Relaxed structures: Fm-3m LaTe(100) on Fddd Ag2SeO4(111)

6 cells of LaTe(100) on 3 of Ag2SeO4(111), with [01-3] along [2-1-1]; the film is strained by +4.6% and −4.7% in the plane and +0.2% along its normal. The learned potential PET-MAD placed the film on the substrate, for up to three pairs of terminations. DFT then relaxed up to 6 Å on each side of the interface, with the rest of the substrate held and the rest of the film rigid, and the same atoms of each slab alone.

The interface (60 Ag, 24 La, 120 O, 30 Se and 24 Te atoms), relaxed in r2SCAN+rVV10:
258
Lattice="7.47 6.9596 0 -10.4953 6.9596 0 0 0 50.4" pbc="T T F"
O -3.144 2.998 7.528
O 2.844 2.998 7.528
O -1.663 9.958 7.528
Ag -1.286 4.179 7.655
Ag -5.793 11.139 7.655
Ag 0.196 11.139 7.655
O -5.091 4.896 7.841
O 0.897 4.896 7.841
O -3.61 11.856 7.841
O -8.025 6.313 8.41
O -2.037 6.313 8.41
O 3.952 6.313 8.41
Se -4.338 3.557 8.508
Se 1.65 3.557 8.508
Ag -10.352 7.026 8.539
Ag -4.364 7.026 8.539
Ag 1.625 7.026 8.539
Se -2.857 10.516 8.508
O 0.448 2.417 8.673
O -4.059 9.377 8.673
O 1.929 9.377 8.673
O -6.217 7.831 9.791
O -0.228 7.831 9.791
O 5.76 7.831 9.791
Se -7.447 6.73 9.898
Se -1.458 6.73 9.898
Se 4.53 6.73 9.898
O -3.733 3.942 10.014
O 2.255 3.942 10.014
O -2.252 10.902 10.014
Ag -1.259 3.1 10.318
Ag -5.766 10.06 10.318
Ag 0.222 10.06 10.318
O -6.823 5.404 10.707
O -0.835 5.404 10.707
O 5.153 5.404 10.707
O -8.717 7.345 10.773
O -2.729 7.345 10.773
O 3.26 7.345 10.773
Ag -4.498 5.968 11.341
Ag 1.49 5.968 11.341
Ag -3.016 12.928 11.341
Ag 1.493 2.452 11.816
Ag -3.014 9.411 11.816
Ag 2.975 9.411 11.816
O -1.971 3.17 12.587
O -6.478 10.129 12.587
O -0.489 10.129 12.587
O -0.248 1.027 12.794
O -4.754 7.987 12.794
O 1.234 7.987 12.794
O -4.965 4.394 13.076
O 1.023 4.394 13.076
Ag -7.433 5.407 13.119
Ag -1.445 5.407 13.119
Ag 4.544 5.407 13.119
O -3.483 11.354 13.076
Se -1.575 1.797 13.444
O -7.409 7.751 13.384
O -1.42 7.751 13.384
O 4.568 7.751 13.384
Se -6.082 8.757 13.444
Se -0.093 8.757 13.444
Se -4.569 4.797 14.644
Se 1.42 4.797 14.644
Se -3.087 11.757 14.644
O -3.242 5.803 14.704
O 2.747 5.803 14.704
O -1.76 12.763 14.704
O -1.178 2.2 15.012
Ag -9.206 8.147 14.969
Ag -3.217 8.147 14.969
Ag 2.771 8.147 14.969
O -5.685 9.16 15.012
O 0.303 9.16 15.012
O -5.896 5.567 15.294
O 0.093 5.567 15.294
O -4.414 12.527 15.294
O -4.173 3.425 15.501
O 1.816 3.425 15.501
O -2.691 10.384 15.501
Ag -1.705 4.188 16.169
Ag 4.284 4.188 16.169
Ag -0.223 11.147 16.169
Ag -5.92 7.448 16.718
Ag 0.068 7.448 16.718
Ag 6.056 7.448 16.718
O 1.054 1.251 17.385
O -3.452 8.21 17.385
O 2.536 8.21 17.385
O -7.718 6.068 17.593
O -1.729 6.068 17.593
O 4.259 6.068 17.593
O -1.94 2.475 17.875
Ag -4.408 3.488 17.918
Ag 1.581 3.488 17.918
O -6.447 9.435 17.875
O -0.458 9.435 17.875
Ag -2.926 10.448 17.918
O -4.383 5.832 18.183
O 1.605 5.832 18.183
Se -9.045 6.838 18.243
Se -3.056 6.838 18.243
Se 2.932 6.838 18.243
O -2.902 12.792 18.183
Se -1.544 2.878 19.443
Se -6.05 9.838 19.443
Se -0.062 9.838 19.443
O -0.217 3.884 19.503
O -4.723 10.844 19.503
O 1.265 10.844 19.503
Ag -6.181 6.228 19.768
Ag -0.192 6.228 19.768
Ag 5.796 6.228 19.768
O -8.649 7.241 19.81
O -2.66 7.241 19.81
O 3.328 7.241 19.81
O -2.871 3.648 20.093
O 3.118 3.648 20.093
O -1.389 10.608 20.093
O -1.147 1.506 20.3
O -5.654 8.465 20.3
O 0.334 8.465 20.3
Ag 1.321 2.269 20.968
Ag -3.186 9.228 20.968
Ag 2.802 9.228 20.968
Ag -2.895 5.529 21.517
Ag 3.093 5.529 21.517
Ag -1.414 12.488 21.517
O -6.416 6.292 22.184
O -0.427 6.292 22.184
O 5.561 6.292 22.184
O -4.692 4.149 22.391
O 1.296 4.149 22.391
O -3.211 11.109 22.391
Ag -1.383 1.569 22.716
O -9.41 7.516 22.674
O -3.421 7.516 22.674
O 2.567 7.516 22.674
Ag -5.889 8.529 22.716
Ag 0.099 8.529 22.716
O -1.358 3.913 22.982
Se -6.019 4.919 23.042
Se -0.031 4.919 23.042
O -5.865 10.873 22.982
O 0.124 10.873 22.982
Se -4.538 11.879 23.042
Se -9.014 7.919 24.241
Se -3.025 7.919 24.241
Se 2.963 7.919 24.241
O -7.687 8.925 24.301
O -1.698 8.925 24.301
O 4.29 8.925 24.301
Ag -3.155 4.309 24.566
Ag 2.833 4.309 24.566
O -5.623 5.322 24.609
O 0.365 5.322 24.609
Ag -1.674 11.269 24.566
O -4.142 12.282 24.609
O 0.154 1.729 24.891
O -4.352 8.689 24.891
O 1.636 8.689 24.891
O -8.617 6.546 25.099
O -2.629 6.546 25.099
O 3.359 6.546 25.099
Ag 5.771 7.224 25.684
Ag -6.189 7.383 25.652
Ag -0.145 7.273 25.765
Ag -0.054 3.696 26.199
Ag -4.12 10.556 26.209
Ag 1.72 10.62 26.362
O 2.589 4.433 26.983
O -3.172 4.039 27.128
O -1.437 1.934 27.196
O -6.136 9.348 27.197
O -4.975 6.457 27.348
O 0.044 8.981 27.338
O -1.56 11.236 27.273
O 1.677 1.918 27.409
Ag -2.552 6.423 27.382
Ag -8.193 6.493 27.454
O -2.654 8.829 27.469
Se 2.903 2.977 27.687
Ag 3.594 6.335 27.773
Se -2.759 2.643 27.89
O 3.398 8.604 27.924
Se -1.325 9.711 27.878
O -4.677 11.819 28.137
O -0.062 4.715 28.34
O -6.245 4.471 28.559
Se -3.553 12.912 28.768
Se -5.368 5.886 28.861
Ag -4.617 9.421 29.072
O -6.792 6.867 29.324
Ag 0.204 2.647 29.437
O 2.972 3.206 29.362
Se -0.272 6.024 29.364
O -2.274 2.936 29.47
O -2.012 6.031 29.622
O 5.874 6.957 29.644
O -1.243 9.785 29.571
O 2.61 6.484 30.236
O -2.965 12.054 30.181
Ag 4.388 4.939 30.28
Ag 2.672 8.666 30.3
Ag -0.27 11.883 30.376
O -9.382 7.859 30.493
Ag -4.048 7.508 30.712
O 0.046 5.222 30.87
O -4.556 3.782 31.063
La -7.343 8.432 31.069
La -2.33 4.352 31.345
La -2.646 10.076 31.471
La 6.952 7.152 31.781
La 1.993 5.958 32.148
La 1.73 10.561 32.8
Te -5.472 11.14 32.847
Te -8.376 5.586 32.963
Te -0.381 8.11 32.968
Te 0.709 2.985 33.06
Te 4.217 8.468 33.138
Te -4.196 6.462 33.16
La -0.195 7.694 36.14
La -5.434 11.153 36.121
La 0.837 3.006 36.17
Te -1.769 4.769 36.24
Te 2.426 5.925 36.155
La -4.36 6.57 36.236
Te 6.731 7.044 36.193
Te -7.012 8.261 36.209
La 4.123 8.791 36.23
Te -2.785 9.475 36.209
Te 1.503 10.578 36.217
La -1.127 12.327 36.228
Te 0.855 3.021 39.393
Te -4.392 6.501 39.393
Te -0.153 7.661 39.393
Te 4.086 8.821 39.393
Te -5.401 11.141 39.393
Te -1.161 12.301 39.393
La -1.768 4.761 39.535
La 2.471 5.921 39.535
La 6.71 7.081 39.535
La -7.016 8.241 39.535
La -2.776 9.401 39.535
La 1.463 10.561 39.535
La 0.858 3.01 42.468
La -4.39 6.49 42.468
La -0.15 7.65 42.468
La 4.089 8.81 42.468
La -5.398 11.13 42.468
La -1.159 12.29 42.468
Te -1.765 4.75 42.876
Te 2.474 5.91 42.876
Te 6.713 7.069 42.876
Te -7.013 8.229 42.876
Te -2.773 9.389 42.876
Te 1.466 10.549 42.876

The strained slab of Fm-3m LaTe(100) alone (24 La and 24 Te atoms), relaxed in r2SCAN+rVV10:
48
Lattice="7.47 6.9596 0 -10.4953 6.9596 0 0 0 24" pbc="T T F"
Te 0.84 3.008 6.938
Te -4.408 6.488 6.938
Te -0.169 7.648 6.938
Te 4.071 8.808 6.938
Te -5.416 11.128 6.938
Te -1.177 12.288 6.938
La -1.784 4.748 7.355
La 2.455 5.908 7.355
La 6.694 7.068 7.355
La -7.032 8.228 7.355
La -2.792 9.388 7.355
La 1.447 10.548 7.355
La 0.838 3.012 10.258
La -4.41 6.492 10.258
La -0.17 7.652 10.258
La 4.069 8.812 10.258
La -5.418 11.132 10.258
La -1.179 12.292 10.258
Te -1.786 4.752 10.477
Te 2.454 5.912 10.477
Te 6.693 7.072 10.477
Te -7.033 8.232 10.477
Te -2.794 9.392 10.477
Te 1.445 10.552 10.477
Te 0.836 3.017 13.542
Te -4.411 6.497 13.542
Te -0.172 7.656 13.542
Te 4.067 8.816 13.542
Te -5.42 11.136 13.542
Te -1.18 12.296 13.542
La -1.787 4.756 13.684
La 2.452 5.917 13.684
La 6.691 7.076 13.684
La -7.035 8.236 13.684
La -2.795 9.396 13.684
La 1.444 10.556 13.684
La 0.839 3.006 16.617
La -4.409 6.485 16.617
La -0.17 7.645 16.617
La 4.07 8.805 16.617
La -5.417 11.125 16.617
La -1.178 12.285 16.617
Te -1.784 4.745 17.025
Te 2.455 5.905 17.025
Te 6.694 7.065 17.025
Te -7.032 8.225 17.025
Te -2.792 9.385 17.025
Te 1.447 10.545 17.025
